Relaxed structures: Fm-3m ZrN(100) on I41/amd HfSiO4(110)

8 cells of ZrN(100) on 3 of HfSiO4(110), with [010] along [1-10]; the film is strained by +1.2% and −2.4% in the plane and +0.4% along its normal. The learned potential PET-MAD placed the film on the substrate, for up to three pairs of terminations. DFT then relaxed up to 6 Å on each side of the interface, with the rest of the substrate held and the rest of the film rigid, and the same atoms of each slab alone.

The strained slab of Fm-3m ZrN(100) alone (48 N and 48 Zr atoms), relaxed in r2SCAN+rVV10:
96
Lattice="-7.7998 5.0152 0 -0.9373 -10.0304 0 0 0 25.6" pbc="T T F"
N -1.428 -7.144 7.017
N -5.328 -4.637 7.017
N -2.169 -4.01 7.017
N -6.069 -1.502 7.017
N -2.909 -0.875 7.017
N -6.809 1.632 7.017
N -3.65 2.259 7.017
N -7.55 4.767 7.017
Zr -3.378 -5.891 7.19
Zr -7.278 -3.383 7.191
Zr -4.119 -2.756 7.191
Zr -0.96 -2.129 7.191
Zr -8.018 -0.249 7.19
Zr -4.859 0.378 7.19
Zr -1.7 1.005 7.19
Zr -5.6 3.513 7.19
N -3.378 -5.891 9.344
N -7.278 -3.383 9.344
N -4.119 -2.756 9.344
N -0.96 -2.129 9.344
N -8.019 -0.249 9.344
N -4.86 0.379 9.344
N -1.7 1.005 9.344
N -5.6 3.513 9.344
Zr -1.428 -7.144 9.392
Zr -5.328 -4.637 9.392
Zr -2.169 -4.01 9.392
Zr -6.069 -1.502 9.392
Zr -2.909 -0.875 9.392
Zr -6.809 1.632 9.392
Zr -3.65 2.259 9.392
Zr -7.55 4.767 9.392
N -1.428 -7.145 11.651
Zr -3.378 -5.891 11.651
N -5.328 -4.637 11.651
N -2.169 -4.01 11.651
Zr -7.278 -3.383 11.651
Zr -4.119 -2.756 11.651
Zr -0.96 -2.129 11.651
N -6.069 -1.502 11.651
N -2.91 -0.876 11.651
Zr -8.019 -0.249 11.651
Zr -4.86 0.378 11.651
Zr -1.7 1.005 11.651
N -6.81 1.632 11.651
N -3.65 2.259 11.651
Zr -5.6 3.513 11.651
N -7.55 4.767 11.651
Zr -1.428 -7.145 13.951
N -3.378 -5.891 13.951
Zr -5.328 -4.637 13.951
Zr -2.169 -4.01 13.951
N -7.278 -3.383 13.951
N -4.119 -2.756 13.951
N -0.96 -2.129 13.951
Zr -6.069 -1.502 13.951
Zr -2.91 -0.876 13.951
N -8.019 -0.249 13.951
N -4.86 0.378 13.951
N -1.7 1.005 13.951
Zr -6.81 1.632 13.951
Zr -3.65 2.259 13.951
N -5.6 3.513 13.951
Zr -7.55 4.767 13.951
Zr -3.379 -5.892 16.231
Zr -7.279 -3.384 16.231
Zr -4.12 -2.757 16.231
Zr -0.961 -2.131 16.231
Zr -8.02 -0.25 16.231
Zr -4.86 0.377 16.231
Zr -1.701 1.004 16.231
Zr -5.601 3.512 16.231
N -1.427 -7.145 16.263
N -5.327 -4.637 16.263
N -2.168 -4.01 16.263
N -6.068 -1.503 16.263
N -2.909 -0.876 16.263
N -6.809 1.632 16.263
N -3.649 2.259 16.263
N -7.549 4.766 16.263
Zr -1.427 -7.143 18.421
Zr -5.327 -4.636 18.421
Zr -2.168 -4.009 18.421
Zr -6.068 -1.501 18.421
Zr -2.908 -0.874 18.421
Zr -6.808 1.633 18.421
Zr -3.649 2.26 18.421
Zr -7.549 4.768 18.421
N -3.375 -5.889 18.63
N -7.275 -3.381 18.63
N -4.116 -2.754 18.63
N -0.957 -2.128 18.63
N -8.016 -0.247 18.63
N -4.856 0.38 18.63
N -1.697 1.007 18.63
N -5.597 3.515 18.63
